Crystal record: Rb2Ag2CdHgSe4 (C222)

Rb2Ag2CdHgSe4 was modelled from RbAgHgTe2 (I-4m2; itself a constructed crystal) by replacing Te by Se, then replacing 50% of the Hg by Cd in an ordered pattern.

HSE06: hybrid DFT (VASP), gave the structure
r2SCAN: meta-GGA DFT (VASP), relaxed for itself
PET-MAD-S 1.6: machine-learned potential, relaxed for itself

Computing times, on virtual CPUs of a shared Intel Xeon server
Method | k-points | One run
HSE06 (VASP) | 2×2×2 | 6.3 min on 2 CPUs
r2SCAN (VASP) | 4×4×4 | 5 min on 1 CPU
r2SCAN+rVV10 (VASP) | 4×4×4 | 4.2 min on 8 CPUs
mTASK (VASP) | 4×4×4 | 4.8 min on 1 CPU
sX-LDA (VASP) | 2×2×2 | 4.1 min on 4 CPUs
PET-MAD-S 1.6 | n/a | under 1 s on 1 CPU
One run is the wall time to compute the 10-atom cell from scratch, at fixed geometry with those k-points, plus any analysis of its bands, orbitals and charges, which differs between methods. Semilocal runs correct the energies, forces and stresses of HSE06 (VASP) for a coarse k-mesh, and a single run's time leaves them out.

Spin-orbit coupling is left out of the properties listed below, though the crystal holds Hg. The HSE06 k-mesh is coarse, which can put its gap about 0.1 eV off.

Property | Method and value
Band gap (eV) | HSE06 gives 1.23, r2SCAN gives 0.69
Formation energy (eV/atom) | HSE06 gives −0.697, r2SCAN gives −0.709, PET-MAD-S 1.6 gives −0.714
Volume per atom (Å³) | HSE06 gives 28.29, r2SCAN gives 27.78, PET-MAD-S 1.6 gives 27.72
Bulk modulus (GPa) | HSE06 gives 24, r2SCAN gives 27, PET-MAD-S 1.6 gives 25

In HSE06 the valence edge is mainly Se p and Ag d; the conduction edge is mainly Se p, Se s and Hg s. LDA in the program Quantum ESPRESSO disagrees on the band gap, giving 0.13 eV. Local-orbital PBEsol in the program PySCF disagrees on the band gap, giving 0.22 eV.

At 0 K, PBEsol in the program VASP finds no imaginary vibration at the zone centre.

The crystal is orthorhombic (C222). Its primitive cell in POSCAR format:
Rb2Ag2CdHgSe4
1.0
4.399 4.399 0
4.3993 -4.3993 0
-2.1995 -2.1995 -7.3078
Rb Ag Se Cd Hg
2 2 4 1 1
Direct
0 0.0037 0
0.5 0.4963 0
0.5 0.75 0.5
0 0.25 0.5
0.1344 0.5024 0.273
0.6387 0.9976 0.273
0.3613 0.9976 0.727
0.8656 0.5024 0.727
0 0.75 0.5
0.5 0.25 0.5